Relaxed structures from a DFT study of the gas-phase insertion MoOCl4 + SiF2 → MoO(SiClF2)Cl3

They can include metastable forms and fragments. Learned potentials proposed many of the starting structures.

A free molecule (4 Cl, 2 F, 1 Mo, 1 O and 1 Si atoms, singlet), relaxed in ωB97X-D3(BJ):
9
pbc="F F F"
Mo 1.066 0.59 0.301
Cl 1.287 -1.559 0.982
Cl 0.018 1.872 -1.244
Cl 3.068 0.644 -0.756
F -2.397 0.533 -0.205
Si -1.196 -0.492 -0.077
F -1.66 -1.452 1.095
Cl -1.019 -1.547 -1.793
O 0.832 1.41 1.698

The reactants' complex (4 Cl, 2 F, 1 Mo, 1 O and 1 Si atoms, singlet), relaxed in ωB97X-D3(BJ):
9
pbc="F F F"
Mo -0.571 -0.502 0.793
Cl -0.176 1.595 1.521
Cl 0.931 -1.39 2.193
Cl -0.472 -2.301 -0.589
Cl -1.403 0.611 -1.168
O -1.979 -0.809 1.544
F 1.384 0.033 -0.498
Si 1.059 0.599 -2.061
F 1.227 2.165 -1.734
